Relaxed surfaces of Al2Ni6O9 (P-31m)

Miller indices refer to the conventional cell with roughly a = 5.0 Å, c = 7.0 Å. A slab's termination, or an adsorbate's site, needn't be the most stable one. Unless it was free, the lattice is the bulk crystal's, which may come from another functional.

A (2-1-12) slab (10 Al, 30 Ni and 45 O atoms), relaxed in r2SCAN:
85
Lattice="8.6838 0 0 0 8.7109 0 0 0 22.4347" pbc="T T F"
O 4.342 7.543 6.878
O 1.677 1.452 7.056
O 7.007 1.452 7.056
Ni 0 2.796 7.053
Ni 2.913 2.955 7.113
Ni 5.771 2.955 7.113
O 1.422 4.388 7.103
O 4.342 4.411 7.086
O 7.262 4.388 7.103
Ni 0 5.909 7.057
O 4.342 1.298 7.162
Ni 2.966 5.861 7.195
Ni 5.718 5.861 7.195
Al 2.88 0.003 7.262
Al 5.804 0.003 7.262
O 1.649 7.289 7.277
O 7.035 7.289 7.277
O 0 5.997 9.04
Ni 1.404 1.448 9.112
Ni 7.28 1.448 9.112
O 0 2.904 9.102
Ni 4.342 4.443 9.128
O 2.769 8.702 9.114
O 5.915 8.702 9.114
Ni 4.342 1.439 9.191
O 2.904 2.93 9.17
O 5.78 2.93 9.17
Ni 1.387 4.386 9.167
Ni 7.296 4.386 9.167
Al 1.439 7.265 9.178
Al 7.245 7.265 9.178
O 2.736 5.841 9.287
O 5.947 5.841 9.287
O 0 8.534 9.288
O 4.342 4.558 11.11
O 1.601 7.247 11.1
O 7.082 7.247 11.1
O 1.434 1.47 11.217
O 4.342 1.47 11.217
O 7.249 1.47 11.217
Ni 2.939 2.942 11.247
Ni 5.745 2.942 11.247
Ni 0 2.986 11.167
Al 2.894 5.825 11.217
Al 5.789 5.825 11.217
Ni 2.939 8.708 11.188
Ni 5.745 8.708 11.188
O 1.601 4.404 11.334
O 7.082 4.404 11.334
O 4.342 7.093 11.324
Ni 0 8.664 11.268
O 0 3.116 13.146
O 2.736 5.809 13.148
O 5.947 5.809 13.148
Ni 4.342 1.501 13.244
O 0 0.035 13.333
O 2.904 0.01 13.265
O 5.78 0.01 13.265
Ni 1.404 1.491 13.322
Ni 7.28 1.491 13.322
O 2.769 2.948 13.32
O 5.915 2.948 13.32
Al 1.439 4.386 13.257
Al 7.245 4.386 13.257
Ni 4.342 7.208 13.307
Ni 1.387 7.265 13.268
Ni 7.296 7.265 13.268
O 0 5.653 13.395
Al 2.88 2.936 15.173
Al 5.804 2.936 15.173
O 1.649 4.361 15.157
O 7.035 4.361 15.157
Ni 2.966 5.79 15.24
Ni 5.718 5.79 15.24
O 4.342 1.641 15.273
O 4.342 7.239 15.349
O 1.422 7.263 15.332
O 7.262 7.263 15.332
Ni 2.913 8.696 15.322
Ni 5.771 8.696 15.322
Ni 0 0.144 15.381
O 1.677 1.487 15.378
O 7.007 1.487 15.378
Ni 0 5.742 15.378
O 4.342 4.107 15.557
